Relaxed point defects in GeAlTe (P-3m1)

Each is one defect in a periodic cell, named by the atoms that it adds and removes. Nearby atoms may have rearranged, and its site needn't be the most stable one. Unless it was free, the lattice is the bulk crystal's, which may come from another functional.

One Al vacancy (Al27Ge28Te28, charge -1), relaxed in r2SCAN+rVV10:
83
Lattice="-8.1115 -7.0247 0 2.0279 -10.5371 0 -2.0279 -3.5124 23.7721" pbc="T T T"
Ge -6.085 -17.557 1.228
Ge -4.057 -14.045 1.244
Ge -6.085 -10.532 1.24
Ge -2.029 -10.535 1.238
Ge -4.056 -7.023 1.233
Ge -0.003 -7.021 1.238
Ge -2.031 -3.511 1.239
Ge -6.069 -15.229 2.053
Ge -4.04 -11.713 2.062
Ge 0.02 -11.714 2.051
Ge -6.07 -8.197 2.052
Ge -2.012 -8.203 2.058
Ge -4.041 -4.693 2.061
Ge 0.015 -4.689 2.059
Al -6.077 -15.233 4.514
Al -4.043 -11.705 4.525
Al 0.023 -11.7 4.513
Al -6.084 -8.183 4.513
Al -2.008 -8.199 4.521
Al -4.052 -4.687 4.524
Al 0.01 -4.67 4.522
Te -6.071 -12.892 5.771
Te -1.995 -12.875 5.776
Te -8.092 -9.355 5.798
Te -4.049 -9.353 5.774
Te 0.021 -9.373 5.802
Te -6.076 -5.855 5.8
Te -2.01 -5.856 5.778
Te -4.046 -11.711 9.123
Te -8.093 -11.669 9.304
Te -1.997 -8.229 9.323
Te -4.083 -4.686 9.311
Te -6.224 -8.082 9.949
Te -6.108 -15.419 9.964
Te 0.178 -11.626 9.96
Al -4.032 -13.92 10.62
Al -5.992 -10.629 10.618
Al -2.155 -10.58 10.625
Al -3.931 -7.005 10.669
Al -0.079 -6.917 10.67
Al -2.073 -3.628 10.67
Al -6.081 -17.57 11.915
Al -6.004 -10.649 13.149
Al -8.204 -13.974 13.202
Al -4.005 -13.944 13.151
Al -2.152 -10.561 13.151
Al -3.927 -6.995 13.194
Al -2.052 -3.657 13.202
Te -4.229 -16.483 13.862
Te 0.143 -9.493 13.881
Te -8.094 -9.183 13.866
Te -6.103 -12.924 14.506
Te -1.996 -12.878 14.503
Te -4.086 -9.342 14.501
Te -2.036 -5.869 14.696
Te -6.102 -15.235 17.996
Te -2.058 -15.228 18.02
Te -8.12 -11.697 18.024
Te -4.07 -11.709 18.018
Te -0.007 -11.71 17.997
Te -6.104 -8.194 17.992
Te -2.03 -8.211 18.02
Al -8.109 -16.406 19.283
Al -4.077 -16.403 19.28
Al -6.09 -12.896 19.271
Al -2.03 -12.879 19.272
Al -8.117 -9.356 19.28
Al -4.072 -9.364 19.27
Al -2.037 -5.86 19.269
Ge -8.123 -16.386 21.744
Ge -4.069 -16.389 21.741
Ge -6.095 -12.879 21.733
Ge -2.04 -12.873 21.734
Ge -8.123 -9.356 21.741
Ge -4.07 -9.36 21.733
Ge -2.042 -5.85 21.732
Ge -2.023 -3.517 22.549
Ge -6.079 -17.565 22.565
Ge -8.107 -14.052 22.558
Ge -4.049 -14.056 22.556
Ge -6.078 -10.545 22.551
Ge -2.025 -10.542 22.556
Ge -4.05 -7.03 22.557

One Al vacancy (Al27Ge28Te28, charge -3), loosely relaxed in r2SCAN+rVV10:
83
Lattice="-8.1115 -7.0247 0 2.0279 -10.5371 0 -2.0279 -3.5124 23.7721" pbc="T T T"
Ge -6.097 -17.462 1.346
Ge -4.144 -14.099 1.348
Ge -6.086 -10.539 1.299
Ge -2.039 -10.532 1.31
Ge 0.077 -7.079 1.339
Ge -4.076 -7.018 1.298
Ge -2.023 -3.514 1.293
Ge -4.044 -11.735 2.099
Ge 0.029 -11.713 2.083
Ge -6.1 -8.202 2.088
Ge -2.015 -8.182 2.086
Ge -4.053 -4.671 2.083
Ge 0.014 -4.712 2.091
Ge -6.069 -15.234 2.525
Al -4.13 -11.734 4.574
Al -0.024 -11.604 4.552
Al -1.959 -8.23 4.557
Al -6.068 -8.097 4.558
Al -4.098 -4.729 4.552
Al 0.105 -4.695 4.563
Te -2.018 -12.883 5.743
Te -4.045 -9.35 5.74
Te -8.116 -9.332 5.728
Te 0.078 -9.306 5.708
Te -6.127 -5.797 5.714
Te -1.988 -5.839 5.737
Te -6.069 -12.913 5.781
Te -6.065 -15.225 9.19
Te -8.1 -11.707 9.194
Te -4.042 -11.709 9.203
Te 0.022 -11.707 9.199
Te -6.067 -8.192 9.193
Te -2.008 -8.198 9.196
Te -4.033 -4.682 9.198
Al -6.071 -17.558 10.474
Al -4.048 -14.054 10.471
Al -6.084 -10.533 10.467
Al -2.017 -10.54 10.471
Al -4.045 -7.023 10.47
Al 0.013 -7.024 10.466
Al -2.017 -3.509 10.482
Al -6.082 -17.573 13.026
Al -8.115 -14.061 13.019
Al -4.051 -14.056 13.023
Al -6.085 -10.546 13.017
Al -2.02 -10.549 13.021
Al -4.056 -7.033 13.021
Al -2.031 -3.522 13.031
Te -4.061 -16.397 14.322
Te -6.095 -12.885 14.311
Te -2.036 -12.883 14.33
Te -8.119 -9.377 14.323
Te -4.06 -9.377 14.312
Te -0.007 -9.374 14.324
Te -2.036 -5.866 14.323
Te -2.039 -15.221 18.047
Te -6.098 -15.227 18.055
Te -8.127 -11.705 18.051
Te -4.069 -11.708 18.051
Te -0.021 -11.71 18.054
Te -6.102 -8.189 18.056
Te -2.043 -8.194 18.059
Al -6.093 -12.882 19.341
Al -8.123 -16.396 19.355
Al -4.061 -16.39 19.355
Al -2.041 -12.887 19.356
Al -8.124 -9.366 19.351
Al -4.066 -9.369 19.352
Al -2.036 -5.85 19.354
Ge -8.121 -16.398 21.805
Ge -4.077 -16.387 21.807
Ge -6.102 -12.873 21.794
Ge -2.043 -12.878 21.808
Ge -8.139 -9.356 21.801
Ge -4.065 -9.368 21.803
Ge -2.041 -5.837 21.806
Ge -8.111 -14.06 22.614
Ge -4.058 -14.054 22.626
Ge -6.09 -10.538 22.614
Ge -2.022 -10.548 22.647
Ge -4.051 -7.029 22.611
Ge -6.081 -17.571 22.655
Ge -2.026 -3.511 22.657

One Al vacancy (Al27Ge28Te28, charge -2, atomic moments summing to 0.6 μB), relaxed in r2SCAN+rVV10:
83
Lattice="-8.1115 -7.0247 0 2.0279 -10.5371 0 -2.0279 -3.5124 23.7721" pbc="T T T"
Ge -6.092 -17.56 1.348
Ge -6.084 -10.552 1.293
Ge -2.029 -10.524 1.291
Ge -4.085 -7.021 1.283
Ge -2.03 -3.519 1.263
Ge -4.067 -14.056 1.368
Ge -0.004 -7.031 1.351
Ge -4.026 -11.705 2.118
Ge 0.003 -11.742 2.09
Ge -6.072 -8.23 2.111
Ge -2.049 -8.19 2.1
Ge -4.021 -4.693 2.105
Ge 0.003 -4.681 2.11
Ge -6.079 -15.243 2.259
Al -4.118 -11.711 4.588
Al -0.032 -11.613 4.551
Al -1.973 -8.226 4.562
Al -6.06 -8.1 4.576
Al -4.084 -4.733 4.569
Al 0.104 -4.675 4.577
Te 0.17 -9.251 5.529
Te -4.16 -16.293 5.611
Te -6.061 -12.974 5.671
Te -2.019 -12.884 5.744
Te -8.12 -9.316 5.732
Te -1.973 -5.839 5.741
Te -4.038 -9.341 5.772
Te -6.073 -15.226 9.184
Te -8.095 -11.709 9.215
Te -4.047 -11.71 9.213
Te 0.014 -11.706 9.215
Te -6.07 -8.191 9.21
Te -2.008 -8.203 9.211
Te -4.043 -4.688 9.209
Al -6.078 -17.551 10.483
Al -4.061 -14.057 10.475
Al -6.08 -10.53 10.484
Al -2.026 -10.541 10.488
Al -4.045 -7.028 10.482
Al 0.015 -7.03 10.479
Al -2.024 -3.513 10.484
Al -6.079 -17.57 13.038
Al -8.105 -14.061 13.034
Al -4.052 -14.064 13.031
Al -6.078 -10.543 13.038
Al -2.022 -10.547 13.042
Al -4.05 -7.037 13.037
Al -2.027 -3.52 13.036
Te -4.059 -16.401 14.333
Te -6.086 -12.887 14.326
Te -2.037 -12.889 14.332
Te -8.118 -9.375 14.331
Te -4.058 -9.375 14.339
Te -0.002 -9.374 14.336
Te -2.031 -5.861 14.328
Te -6.107 -15.228 18.067
Te -2.057 -15.223 18.085
Te -8.131 -11.7 18.062
Te -4.069 -11.711 18.06
Te -0.02 -11.709 18.055
Te -6.103 -8.196 18.076
Te -2.043 -8.191 18.08
Al -6.096 -12.88 19.339
Al -8.124 -16.403 19.357
Al -4.082 -16.399 19.367
Al -2.035 -12.876 19.359
Al -8.131 -9.361 19.355
Al -4.063 -9.376 19.353
Al -2.037 -5.843 19.357
Ge -8.125 -16.396 21.811
Ge -4.086 -16.391 21.82
Ge -6.103 -12.873 21.79
Ge -2.037 -12.873 21.814
Ge -8.134 -9.352 21.809
Ge -4.065 -9.373 21.803
Ge -2.039 -5.84 21.808
Ge -8.108 -14.06 22.616
Ge -4.055 -14.052 22.615
Ge -6.088 -10.54 22.61
Ge -4.052 -7.034 22.594
Ge -6.096 -17.574 22.667
Ge -2.014 -10.551 22.654
Ge -2.021 -3.507 22.65

One Ge vacancy (Al28Ge27Te28, charge -2), loosely relaxed in r2SCAN+rVV10:
83
Lattice="-8.1115 -7.0247 0 2.0279 -10.5371 0 -2.0279 -3.5124 23.7721" pbc="T T T"
Ge -2.026 -3.513 1.192
Ge -6.065 -10.586 1.291
Ge -1.996 -10.496 1.283
Ge -4.11 -7.012 1.287
Ge -6.081 -17.462 1.511
Ge -4.127 -14.095 1.518
Ge 0.075 -7.071 1.496
Ge 0.022 -11.765 2.047
Ge -3.97 -11.693 2.075
Ge -6.081 -8.275 2.072
Ge -2.069 -8.155 2.066
Ge -3.992 -4.663 2.058
Ge -0.029 -4.667 2.056
Al -6.071 -15.223 2.778
Al -4.056 -11.661 4.521
Al -0.02 -11.725 4.495
Al -6.036 -8.199 4.519
Al -2.041 -8.228 4.51
Al -4.008 -4.699 4.506
Al 0.007 -4.64 4.503
Te -6.076 -13.131 5.236
Te 0.234 -9.242 5.245
Te -4.237 -16.259 5.277
Te -2.021 -12.878 5.795
Te -8.091 -9.347 5.795
Te -2 -5.874 5.792
Te -4.035 -9.358 5.867
Te -6.078 -15.218 9.22
Te -8.09 -11.708 9.274
Te -4.057 -11.713 9.282
Te 0.006 -11.691 9.279
Te -6.081 -8.18 9.288
Te -2.006 -8.195 9.283
Te -4.061 -4.688 9.27
Al -4.077 -14.061 10.547
Al 0.023 -7.027 10.549
Al -2.03 -3.51 10.533
Al -6.088 -17.531 10.552
Al -6.083 -10.526 10.56
Al -2.036 -10.534 10.559
Al -4.05 -7.022 10.559
Al -6.084 -17.551 13.106
Al -8.109 -14.057 13.105
Al -4.066 -14.062 13.102
Al -6.083 -10.537 13.111
Al -2.034 -10.539 13.11
Al -4.056 -7.027 13.113
Al -2.033 -3.521 13.087
Te -4.063 -16.392 14.409
Te -6.094 -12.881 14.399
Te -2.039 -12.889 14.383
Te -8.131 -9.364 14.379
Te -4.064 -9.366 14.407
Te -0.013 -9.369 14.401
Te -2.032 -5.852 14.394
Te -6.123 -15.235 18.089
Te -8.13 -11.688 18.084
Te -4.056 -11.72 18.083
Te -0.02 -11.711 18.056
Te -6.096 -8.212 18.136
Te -2.039 -8.177 18.147
Te -2.069 -15.233 18.151
Al -8.125 -16.425 19.402
Al -4.116 -16.407 19.417
Al -6.098 -12.88 19.36
Al -2.019 -12.87 19.399
Al -8.15 -9.356 19.4
Al -4.046 -9.4 19.404
Al -2.025 -5.816 19.416
Ge -6.103 -12.878 21.81
Ge -8.124 -16.43 21.86
Ge -4.126 -16.404 21.868
Ge -2.007 -12.865 21.856
Ge -4.033 -9.406 21.854
Ge -8.153 -9.342 21.859
Ge -2.022 -5.798 21.866
Ge -4.051 -7.033 22.545
Ge -8.107 -14.081 22.619
Ge -4.039 -14.047 22.612
Ge -6.098 -10.537 22.617
Ge -6.113 -17.589 22.792
Ge -1.993 -10.57 22.774
Ge -2.016 -3.481 22.784

One Ge vacancy (Al28Ge27Te28, charge -1, atomic moments summing to 0.6 μB), loosely relaxed in r2SCAN+rVV10:
83
Lattice="-8.1115 -7.0247 0 2.0279 -10.5371 0 -2.0279 -3.5124 23.7721" pbc="T T T"
Ge -2.01 -3.508 1.172
Ge -6.083 -10.6 1.276
Ge -2.002 -10.521 1.269
Ge -4.093 -7.021 1.273
Ge -6.06 -17.463 1.475
Ge -4.122 -14.13 1.499
Ge 0.088 -7.111 1.491
Ge -4.005 -11.694 2.088
Ge 0.011 -11.748 2.062
Ge -6.078 -8.255 2.089
Ge -2.079 -8.164 2.082
Ge -3.989 -4.655 2.074
Ge -0.045 -4.674 2.068
Al -6.109 -15.203 2.903
Al -4.054 -11.671 4.535
Al -0.011 -11.731 4.509
Al -6.036 -8.204 4.537
Al -2.055 -8.23 4.523
Al -4.008 -4.698 4.522
Al -0.009 -4.651 4.516
Te -6.081 -13.146 5.217
Te 0.247 -9.234 5.213
Te -4.239 -16.26 5.277
Te -2.017 -12.874 5.791
Te -8.09 -9.355 5.793
Te -2.008 -5.882 5.792
Te -4.04 -9.374 5.865
Te -6.081 -15.219 9.224
Te -8.092 -11.71 9.275
Te -4.059 -11.716 9.285
Te 0.008 -11.693 9.281
Te -6.081 -8.182 9.287
Te -2.007 -8.197 9.287
Te -4.062 -4.688 9.273
Al -2.03 -3.512 10.538
Al -6.087 -17.532 10.555
Al -4.079 -14.064 10.551
Al -6.085 -10.527 10.562
Al -2.036 -10.537 10.561
Al -4.051 -7.022 10.561
Al 0.022 -7.027 10.553
Al -6.083 -17.553 13.111
Al -8.108 -14.057 13.11
Al -4.061 -14.061 13.107
Al -6.08 -10.536 13.115
Al -2.032 -10.54 13.114
Al -4.054 -7.028 13.116
Al -2.031 -3.52 13.093
Te -4.061 -16.392 14.41
Te -6.091 -12.88 14.398
Te -2.036 -12.888 14.388
Te -8.127 -9.365 14.384
Te -4.061 -9.365 14.41
Te -0.012 -9.369 14.404
Te -2.032 -5.852 14.396
Te -6.122 -15.231 18.096
Te -8.126 -11.686 18.083
Te -4.056 -11.715 18.091
Te -0.02 -11.706 18.064
Te -6.086 -8.208 18.136
Te -2.067 -15.229 18.153
Te -2.034 -8.177 18.153
Al -6.095 -12.877 19.348
Al -8.121 -16.421 19.395
Al -4.114 -16.405 19.399
Al -2.019 -12.867 19.385
Al -8.142 -9.353 19.376
Al -4.042 -9.396 19.396
Al -2.021 -5.813 19.394
Ge -6.099 -12.869 21.801
Ge -2.011 -12.859 21.845
Ge -8.145 -9.338 21.836
Ge -2.018 -5.793 21.849
Ge -8.123 -16.425 21.857
Ge -4.121 -16.4 21.855
Ge -4.027 -9.402 21.851
Ge -4.052 -7.021 22.536
Ge -8.107 -14.062 22.613
Ge -4.045 -14.041 22.608
Ge -6.096 -10.523 22.612
Ge -6.118 -17.585 22.784
Ge -1.992 -10.561 22.776
Ge -2.019 -3.466 22.762

One Te vacancy (Al28Ge28Te27, charge -2), loosely relaxed in r2SCAN+rVV10:
83
Lattice="-8.1115 -7.0247 0 2.0279 -10.5371 0 -2.0279 -3.5124 23.7721" pbc="T T T"
Ge 0.051 -6.992 1.109
Ge -6.067 -17.55 1.166
Ge -4.033 -14.048 1.234
Ge -6.086 -10.517 1.217
Ge -2.012 -10.524 1.152
Ge -4.04 -7.012 1.177
Ge -2.013 -3.513 1.192
Ge -6.061 -15.222 2.007
Ge -4.022 -11.696 2.006
Ge 0.031 -11.706 1.99
Ge -6.052 -8.182 2.015
Ge -1.965 -8.18 1.952
Ge -4.013 -4.693 2.035
Ge 0.029 -4.692 2.02
Al 0.028 -11.699 4.445
Al -1.979 -8.171 4.418
Al -6.066 -15.212 4.463
Al -4.019 -11.692 4.455
Al -6.059 -8.17 4.463
Al -4.016 -4.682 4.484
Al 0.026 -4.688 4.471
Te -6.038 -12.868 5.75
Te -1.988 -12.867 5.749
Te -8.079 -9.36 5.739
Te 0.024 -9.362 5.744
Te -4.005 -9.34 5.715
Te -1.986 -5.861 5.771
Te -6.058 -5.838 5.762
Te -6.081 -15.22 9.392
Te -8.108 -11.702 9.383
Te -4.052 -11.709 9.393
Te -0.001 -11.712 9.38
Te -6.08 -8.206 9.381
Te -2.03 -8.202 9.397
Te -4.053 -4.691 9.392
Al -6.089 -17.569 10.665
Al -4.059 -14.049 10.68
Al -6.09 -10.539 10.684
Al -2.029 -10.543 10.686
Al -4.069 -7.031 10.683
Al -0.01 -7.018 10.671
Al -2.034 -3.511 10.679
Al -6.097 -17.574 13.214
Al -8.129 -14.053 13.218
Al -4.061 -14.054 13.23
Al -6.094 -10.542 13.237
Al -2.027 -10.547 13.24
Al -4.067 -7.038 13.236
Al -2.042 -3.521 13.232
Te -4.087 -16.398 14.499
Te -6.107 -12.895 14.502
Te -2.046 -12.882 14.519
Te -8.133 -9.369 14.502
Te -4.067 -9.378 14.513
Te -0.003 -9.361 14.504
Te -2.049 -5.863 14.509
Te -8.305 -11.699 18.021
Te -6.074 -8.273 17.988
Te -2.309 -15.257 18.079
Te -4.293 -11.91 18.103
Te 0.008 -11.524 18.075
Te -1.926 -8.31 18.109
Al -4.602 -16.47 19.237
Al -7.248 -15.892 19.2
Al -6.501 -13.304 19.224
Al -2.053 -12.858 19.191
Al -4.055 -9.478 19.209
Al -8.169 -9.341 19.218
Al -2.228 -5.932 19.201
Ge -7.993 -16.328 21.592
Ge -4.049 -16.416 21.68
Ge -6.115 -12.872 21.663
Ge -2.022 -12.867 21.666
Ge -4.047 -9.365 21.678
Ge -8.097 -9.333 21.695
Ge -2.03 -5.861 21.68
Ge -1.931 -10.501 22.4
Ge -8.09 -14.053 22.545
Ge -4.05 -14.059 22.466
Ge -6.059 -10.548 22.49
Ge -4.035 -7.032 22.506
Ge -2.001 -3.515 22.476
Ge -6.052 -17.552 22.568

One Te vacancy (Al28Ge28Te27, charge -1, atomic moments summing to 0.4 μB), relaxed in r2SCAN+rVV10:
83
Lattice="-8.1115 -7.0247 0 2.0279 -10.5371 0 -2.0279 -3.5124 23.7721" pbc="T T T"
Ge 0.037 -6.996 1.128
Ge -6.077 -17.557 1.172
Ge -4.044 -14.053 1.226
Ge -6.096 -10.523 1.229
Ge -2.018 -10.526 1.171
Ge -4.046 -7.027 1.175
Ge -2.034 -3.507 1.168
Ge -6.067 -15.228 2.003
Ge -4.03 -11.705 2.003
Ge 0.023 -11.713 1.992
Ge -6.061 -8.187 2.014
Ge -1.976 -8.184 1.963
Ge -4.023 -4.7 2.013
Ge 0.005 -4.689 2.006
Al 0.022 -11.705 4.45
Al -1.987 -8.175 4.429
Al -6.072 -15.216 4.459
Al -4.028 -11.7 4.455
Al -6.063 -8.175 4.466
Al -4.026 -4.69 4.469
Al 0.007 -4.686 4.462
Te -6.056 -12.87 5.729
Te -1.996 -12.879 5.734
Te -8.085 -9.364 5.73
Te -4.012 -9.351 5.71
Te 0.021 -9.366 5.735
Te -6.063 -5.84 5.748
Te -1.999 -5.86 5.76
Te -6.083 -15.22 9.391
Te -8.111 -11.702 9.388
Te -4.058 -11.708 9.391
Te -0.003 -11.71 9.384
Te -6.083 -8.206 9.383
Te -2.035 -8.2 9.398
Te -4.056 -4.691 9.391
Al -6.09 -17.567 10.664
Al -4.06 -14.048 10.675
Al -6.092 -10.539 10.682
Al -2.035 -10.541 10.679
Al -4.073 -7.029 10.68
Al -0.012 -7.02 10.667
Al -2.038 -3.511 10.675
Al -6.096 -17.573 13.213
Al -8.128 -14.054 13.215
Al -4.06 -14.058 13.225
Al -6.092 -10.545 13.234
Al -2.029 -10.541 13.232
Al -4.068 -7.035 13.234
Al -2.041 -3.523 13.226
Te -4.087 -16.398 14.501
Te -6.105 -12.898 14.497
Te -2.044 -12.879 14.506
Te -8.132 -9.371 14.497
Te -4.068 -9.375 14.509
Te -0.003 -9.361 14.498
Te -2.047 -5.863 14.505
Te -8.212 -11.761 18.01
Te -6.076 -8.204 17.999
Te -2.232 -15.214 18.059
Te -4.245 -11.889 18.075
Te 0.088 -11.534 18.077
Te -1.899 -8.293 18.088
Al -4.51 -16.352 19.23
Al -7.423 -15.971 19.222
Al -6.354 -13.289 19.247
Al -2.016 -12.822 19.213
Al -8.107 -9.387 19.233
Al -4.05 -9.449 19.221
Al -2.171 -5.912 19.214
Ge -8.031 -16.338 21.638
Ge -4.088 -16.389 21.688
Ge -6.124 -12.895 21.695
Ge -2.027 -12.865 21.676
Ge -8.108 -9.35 21.699
Ge -4.058 -9.373 21.681
Ge -2.039 -5.859 21.684
Ge -1.959 -10.512 22.429
Ge -4.052 -14.048 22.489
Ge -6.07 -10.554 22.488
Ge -4.057 -7.032 22.477
Ge -2.013 -3.519 22.488
Ge -6.07 -17.565 22.561
Ge -8.111 -14.057 22.562

One interstitial Al atom (Al29Ge28Te28, charge +1), relaxed in r2SCAN+rVV10:
85
Lattice="-8.1115 -7.0247 0 2.0279 -10.5371 0 -2.0279 -3.5124 23.7721" pbc="T T T"
Ge -6.094 -17.562 1.174
Ge -4.059 -14.048 1.167
Ge -6.084 -10.533 1.154
Ge -2.026 -10.537 1.168
Ge -4.058 -7.027 1.171
Ge -0.009 -7.018 1.158
Ge -2.033 -3.503 1.168
Ge -6.079 -15.223 1.961
Ge -4.041 -11.714 1.966
Ge 0.011 -11.716 1.993
Ge -6.071 -8.206 1.969
Ge -2.013 -8.206 1.97
Ge -4.041 -4.692 1.964
Ge 0.015 -4.685 1.959
Al -6.151 -15.189 4.41
Al -4.03 -11.781 4.418
Al -6.093 -8.21 4.42
Al -1.993 -8.215 4.421
Al -4.037 -4.664 4.413
Al 0.08 -4.646 4.409
Al 0.017 -11.716 4.45
Te -6.06 -12.879 5.728
Te -1.997 -12.896 5.735
Te -8.089 -9.365 5.737
Te -4.037 -9.402 5.676
Te 0.009 -9.376 5.739
Te -6.097 -5.838 5.665
Te -1.975 -5.845 5.663
Al -4.062 -6.99 7.552
Te -6.087 -15.149 9.337
Te -4.041 -11.65 9.343
Te -8.091 -11.635 9.335
Te 0.017 -11.643 9.378
Te -6.065 -8.123 9.508
Te -2.015 -8.128 9.485
Te -4.053 -4.625 9.466
Al -6.135 -17.435 10.695
Al -4.117 -13.962 10.681
Al -6.067 -10.548 10.682
Al -2.033 -10.531 10.689
Al 0.054 -6.907 10.689
Al -1.97 -3.437 10.677
Al -4.041 -6.945 10.828
Al -6.095 -17.475 13.237
Al -8.104 -13.969 13.245
Al -4.073 -13.988 13.236
Al -6.083 -10.496 13.23
Al -2.035 -10.476 13.232
Al -2.027 -3.469 13.224
Al -4.046 -6.948 13.352
Te -4.087 -16.315 14.534
Te -6.09 -12.815 14.533
Te -2.034 -12.826 14.477
Te -8.119 -9.297 14.463
Te -4.07 -9.327 14.516
Te -0.026 -9.294 14.499
Te -2.005 -5.772 14.552
Te -6.107 -15.207 17.983
Te -2.047 -15.21 17.983
Te -8.126 -11.693 17.98
Te -4.07 -11.693 17.973
Te -0.019 -11.698 17.973
Te -6.11 -8.185 17.977
Te -2.05 -8.183 17.979
Al -8.129 -16.384 19.233
Al -4.073 -16.382 19.236
Al -6.09 -12.864 19.234
Al -2.04 -12.868 19.235
Al -8.129 -9.356 19.241
Al -4.075 -9.354 19.233
Al -2.039 -5.843 19.235
Ge -8.128 -16.384 21.688
Ge -4.072 -16.382 21.69
Ge -6.094 -12.867 21.688
Ge -2.044 -12.869 21.69
Ge -8.131 -9.359 21.696
Ge -4.077 -9.352 21.688
Ge -2.044 -5.841 21.689
Ge -6.083 -17.563 22.493
Ge -4.053 -14.052 22.492
Ge -8.106 -14.049 22.48
Ge -6.083 -10.538 22.495
Ge -2.032 -10.534 22.485
Ge -4.053 -7.022 22.492
Ge -2.03 -3.513 22.498

One interstitial Al atom (Al29Ge28Te28, charge +3), relaxed in r2SCAN+rVV10:
85
Lattice="-8.1115 -7.0247 0 2.0279 -10.5371 0 -2.0279 -3.5124 23.7721" pbc="T T T"
Ge -4.093 -14.038 1.143
Ge -4.054 -7.067 1.14
Ge -1.999 -3.5 1.145
Ge -6.098 -17.575 1.209
Ge -6.093 -10.541 1.221
Ge -2.04 -10.536 1.213
Ge 0 -7.036 1.196
Ge -4.045 -4.698 1.767
Ge -6.063 -15.242 1.99
Ge -4.039 -11.733 2
Ge -0.005 -11.73 2
Ge -6.069 -8.193 1.996
Ge -2.014 -8.193 2.003
Ge 0 -4.709 1.998
Al -4.036 -4.698 4.156
Al -6.155 -15.158 4.456
Al -4.145 -11.728 4.467
Al 0.119 -11.676 4.459
Al -6.012 -8.291 4.457
Al -2.026 -8.32 4.465
Al 0.056 -4.625 4.463
Te -1.995 -12.969 5.608
Te -6.001 -5.815 5.608
Te -2.082 -5.841 5.628
Te -6.112 -12.886 5.813
Te -8.052 -9.351 5.787
Te -4.026 -9.427 5.803
Te 0.025 -9.382 5.8
Al -4.051 -4.682 7.271
Te -6.074 -15.214 9.328
Te -8.111 -11.705 9.334
Te -4.042 -11.704 9.324
Te 0.011 -11.704 9.321
Te -6.081 -8.182 9.33
Te -2.021 -8.185 9.334
Te -4.046 -4.667 9.932
Al -6.082 -17.547 10.641
Al -6.083 -10.53 10.63
Al -2.022 -10.539 10.637
Al -0.003 -7.018 10.642
Al -4.272 -13.913 10.761
Al -4.057 -7.257 10.757
Al -1.814 -3.373 10.764
Al -6.092 -17.57 13.198
Al -8.1 -14.057 13.198
Al -6.084 -10.538 13.211
Al -2.035 -10.526 13.196
Al -4.107 -14.01 13.294
Al -4.058 -7.083 13.29
Al -1.981 -3.486 13.296
Te -4.07 -16.387 14.457
Te -6.145 -12.854 14.53
Te -2.032 -12.863 14.469
Te -4.063 -9.417 14.533
Te -0.012 -9.368 14.458
Te -8.077 -9.335 14.529
Te -2.029 -5.863 14.462
Te -6.102 -15.235 17.984
Te -2.044 -15.221 17.997
Te -8.118 -11.699 17.997
Te -4.07 -11.718 18.017
Te -0.023 -11.712 18.02
Te -6.104 -8.196 18.018
Te -2.056 -8.192 17.978
Al -8.14 -16.378 19.231
Al -4.065 -16.386 19.249
Al -6.099 -12.904 19.234
Al -4.064 -9.369 19.246
Al -2.026 -5.852 19.225
Al -2.041 -12.891 19.26
Al -8.127 -9.369 19.261
Ge -8.149 -16.381 21.697
Ge -4.065 -16.387 21.719
Ge -6.1 -12.905 21.701
Ge -2.045 -12.88 21.727
Ge -8.127 -9.366 21.73
Ge -4.065 -9.367 21.709
Ge -2.025 -5.841 21.692
Ge -6.102 -17.552 22.469
Ge -8.115 -14.058 22.51
Ge -4.054 -14.058 22.517
Ge -6.076 -10.572 22.465
Ge -2.028 -10.548 22.511
Ge -4.029 -7.022 22.47
Ge -2.028 -3.521 22.511

One interstitial Al atom (Al29Ge28Te28, charge -1), relaxed in r2SCAN+rVV10:
85
Lattice="-8.1115 -7.0247 0 2.0279 -10.5371 0 -2.0279 -3.5124 23.7721" pbc="T T T"
Ge -6.093 -17.577 1.217
Ge -4.063 -14.067 1.225
Ge -6.09 -10.554 1.222
Ge -2.036 -10.555 1.215
Ge -4.064 -7.04 1.214
Ge -0.007 -7.041 1.216
Ge -2.037 -3.526 1.217
Ge -6.077 -15.247 2.038
Ge -4.044 -11.733 2.04
Ge 0.009 -11.73 2.034
Ge -6.076 -8.218 2.029
Ge -2.019 -8.22 2.026
Ge -4.044 -4.709 2.039
Ge 0.007 -4.707 2.031
Al -6.089 -15.224 4.498
Al -4.045 -11.703 4.499
Al 0.008 -11.702 4.494
Al -6.084 -8.19 4.485
Al -2.016 -8.189 4.483
Al -4.041 -4.685 4.498
Al 0.001 -4.678 4.49
Te -6.076 -12.875 5.749
Te -4.043 -9.347 5.736
Te -2.006 -12.879 5.759
Te -8.1 -9.363 5.759
Te -0.001 -9.367 5.771
Te -6.073 -5.85 5.751
Te -2.007 -5.858 5.764
Te -3.989 -11.518 9.037
Te -6.112 -15.135 9.213
Te -3.993 -4.601 9.235
Te -6.077 -8.152 9.254
Te -8.053 -11.627 9.409
Te 0.078 -11.538 9.537
Te -2.102 -8.026 9.539
Al -4.048 -13.851 10.317
Al -5.934 -10.474 10.587
Al -2.114 -10.458 10.637
Al 0.045 -6.967 10.641
Al -2.029 -3.434 10.613
Al -5.838 -17.371 10.703
Al -4.339 -6.823 10.742
Al -4.1 -15.828 12.165
Al -4.074 -12.884 12.721
Al -5.795 -10.742 13.135
Al -2.058 -3.627 13.136
Al -8.019 -14.188 13.175
Al -2.268 -10.756 13.162
Al -6.064 -17.695 13.298
Al -4.103 -7.193 13.326
Te -8.056 -9.582 14.301
Te -0.079 -9.533 14.367
Te -1.988 -5.978 14.39
Te -2.031 -13.083 14.483
Te -6.076 -13.033 14.536
Te -4.081 -16.555 14.708
Te -4.045 -9.469 14.668
Te -6.111 -15.272 18.003
Te -2.042 -15.277 18.011
Te -8.134 -11.76 17.998
Te -4.071 -11.766 18.01
Te -0.019 -11.758 17.981
Te -6.109 -8.25 18.019
Te -2.042 -8.247 18.006
Al -8.124 -16.452 19.266
Al -4.073 -16.439 19.267
Al -6.101 -12.93 19.264
Al -2.031 -12.929 19.261
Al -8.137 -9.421 19.265
Al -4.065 -9.42 19.265
Al -2.036 -5.908 19.271
Ge -8.127 -16.418 21.725
Ge -4.076 -16.415 21.726
Ge -6.104 -12.905 21.723
Ge -2.041 -12.902 21.72
Ge -8.131 -9.389 21.724
Ge -4.071 -9.389 21.723
Ge -2.043 -5.879 21.728
Ge -6.085 -17.596 22.546
Ge -8.112 -14.085 22.545
Ge -4.055 -14.08 22.535
Ge -6.083 -10.569 22.534
Ge -2.026 -10.569 22.539
Ge -4.057 -7.056 22.539
Ge -2.028 -3.545 22.541
